Relaxed point defects in Ru7ScTi6 (R-3)

Each is one defect in a periodic cell, named by the atoms that it adds and removes. Nearby atoms may have rearranged, and its site needn't be the most stable one. Unless it was free, the lattice is the bulk crystal's, which may come from another functional.

One Sc vacancy (Ru28Sc3Ti24), relaxed in r2SCAN:
55
Lattice="5.7651 -3.3285 -7.1326 0 6.6569 -7.1326 5.7651 3.3285 7.1326" pbc="T T T"
Ru 5.765 3.328 -11.612
Ru 6.595 0.909 -9.817
Ru 3.254 3.819 -9.817
Ru 7.446 5.257 -9.817
Sc 5.765 3.328 -8.925
Ru 4.091 1.393 -8.017
Ru 8.278 2.846 -8.017
Ru 4.926 5.746 -8.017
Ti 6.59 0.934 -7.129
Ti 3.279 3.811 -7.129
Ti 7.426 5.24 -7.129
Ru 4.934 -0.928 -6.239
Ru 5.765 3.328 -6.243
Ru 9.866 4.736 -6.239
Ru 2.495 6.176 -6.239
Ti 7.357 -1.484 -5.399
Ti 4.12 1.404 -5.359
Ti 8.255 2.866 -5.359
Ti 0.802 4.356 -5.399
Ti 4.921 5.716 -5.359
Ti 9.137 7.113 -5.399
Ru 6.601 0.902 -4.467
Ru 3.246 3.817 -4.467
Ru 7.448 5.266 -4.467
Ti 4.925 -0.952 -3.566
Ti 9.052 0.461 -3.567
Ti 1.638 1.916 -3.567
Sc 5.765 3.328 -3.566
Ti 9.892 4.741 -3.566
Ti 2.478 6.196 -3.566
Ti 6.605 7.609 -3.567
Ru 4.082 1.391 -2.666
Ru 8.284 2.84 -2.666
Ru 4.929 5.755 -2.666
Ti 6.609 0.941 -1.774
Ti 3.275 3.791 -1.774
Ti 7.41 5.253 -1.774
Ti 2.393 -0.456 -1.734
Ti 10.728 2.301 -1.734
Ti 4.174 8.141 -1.734
Ru 9.035 0.481 -0.893
Ru 1.664 1.92 -0.893
Ru 5.765 3.328 -0.889
Ru 6.596 7.584 -0.893
Ti 4.104 1.417 -0.004
Ti 8.252 2.846 -0.004
Ti 4.94 5.723 -0.004
Ru 6.604 0.911 0.885
Ru 3.252 3.811 0.885
Ru 7.439 5.264 0.885
Sc 5.765 3.328 1.792
Ru 4.085 1.4 2.684
Ru 8.276 2.838 2.684
Ru 4.935 5.748 2.684
Ru 5.765 3.328 4.48

One Ti vacancy (Ru28Sc4Ti23), relaxed in r2SCAN:
55
Lattice="5.7651 -3.3285 -7.1326 0 6.6569 -7.1326 5.7651 3.3285 7.1326" pbc="T T T"
Ru 5.781 3.28 -11.617
Ru 6.598 0.914 -9.807
Ru 3.214 3.78 -9.807
Ru 7.494 5.262 -9.808
Sc 5.737 3.418 -8.974
Ru 4.099 1.405 -8.015
Ru 8.262 2.84 -8.019
Ru 4.928 5.761 -7.962
Ti 6.584 0.958 -7.136
Ti 3.293 3.787 -7.117
Ti 7.425 5.248 -7.118
Ru 4.936 -0.914 -6.258
Ru 5.76 3.323 -6.255
Ru 9.847 4.726 -6.238
Ru 2.51 6.173 -6.233
Ti 8.228 2.835 -5.352
Ti 4.939 5.711 -5.376
Ti 7.34 -1.406 -5.296
Ti 4.143 1.34 -5.302
Ti 0.819 4.287 -5.341
Ti 9.111 7.189 -5.292
Ru 6.623 0.926 -4.474
Ru 3.253 3.811 -4.472
Ru 7.439 5.254 -4.476
Ti 9.048 0.472 -3.555
Ti 1.659 1.895 -3.558
Sc 5.765 3.319 -3.569
Ti 9.881 4.753 -3.571
Ti 2.47 6.182 -3.578
Ti 6.6 7.607 -3.567
Ru 4.083 1.416 -2.656
Ru 8.279 2.844 -2.658
Ru 4.929 5.742 -2.667
Ti 2.556 -0.497 -1.836
Ti 6.542 0.889 -1.823
Ti 10.704 2.383 -1.765
Ti 3.294 3.781 -1.783
Ti 7.423 5.248 -1.783
Ti 4.1 8.08 -1.795
Ru 9.018 0.49 -0.893
Ru 1.678 1.928 -0.896
Ru 5.772 3.321 -0.89
Ru 6.598 7.57 -0.896
Sc 0.015 -0.005 -0.01
Ti 4.104 1.418 0.003
Ti 8.237 2.843 -0.004
Ti 4.936 5.71 -0.008
Ru 6.612 0.914 0.884
Ru 3.255 3.807 0.88
Ru 7.448 5.258 0.882
Sc 5.774 3.328 1.785
Ru 4.093 1.394 2.673
Ru 8.26 2.844 2.679
Ru 4.93 5.746 2.683
Ru 5.764 3.329 4.46

One Ru vacancy (Ru27Sc4Ti24), relaxed in r2SCAN:
55
Lattice="5.7651 -3.3285 -7.1326 0 6.6569 -7.1326 5.7651 3.3285 7.1326" pbc="T T T"
Sc 5.765 3.328 -14.128
Ru 6.604 0.884 -9.82
Ru 3.228 3.824 -9.82
Ru 7.463 5.278 -9.82
Sc 5.765 3.328 -9.053
Ru 4.091 1.415 -8.04
Ru 8.259 2.836 -8.04
Ru 4.945 5.735 -8.04
Ti 6.59 0.956 -7.141
Ti 3.298 3.8 -7.141
Ti 7.407 5.229 -7.141
Ru 5.765 3.328 -6.28
Ru 4.926 -0.884 -6.229
Ru 9.832 4.708 -6.229
Ru 2.537 6.161 -6.229
Ti 4.114 1.433 -5.363
Ti 8.232 2.846 -5.363
Ti 4.949 5.706 -5.363
Ti 7.4 -1.438 -5.312
Ti 0.82 4.295 -5.312
Ti 9.075 7.128 -5.312
Ru 6.603 0.917 -4.47
Ru 3.258 3.809 -4.47
Ru 7.434 5.259 -4.47
Ti 4.946 -0.967 -3.604
Ti 9.063 0.482 -3.553
Ti 1.651 1.895 -3.553
Sc 5.765 3.328 -3.575
Ti 9.895 4.766 -3.604
Ti 2.455 6.186 -3.604
Ti 6.581 7.608 -3.553
Ru 4.096 1.388 -2.67
Ru 8.28 2.853 -2.67
Ru 4.919 5.744 -2.67
Ti 2.467 -0.472 -1.775
Ti 6.597 0.949 -1.778
Ti 10.705 2.372 -1.775
Ti 3.288 3.798 -1.778
Ti 7.41 5.239 -1.778
Ti 4.123 8.085 -1.775
Ru 9.036 0.493 -0.876
Ru 1.674 1.914 -0.876
Ru 5.765 3.328 -0.892
Ru 6.585 7.579 -0.876
Ti 4.12 1.418 -0.005
Ti 8.242 2.859 -0.005
Ti 4.933 5.708 -0.005
Ru 6.611 0.913 0.886
Ru 3.25 3.804 0.886
Ru 7.434 5.269 0.886
Sc 5.765 3.328 1.792
Ru 4.096 1.397 2.686
Ru 8.272 2.848 2.686
Ru 4.927 5.74 2.686
Ru 5.765 3.328 4.497
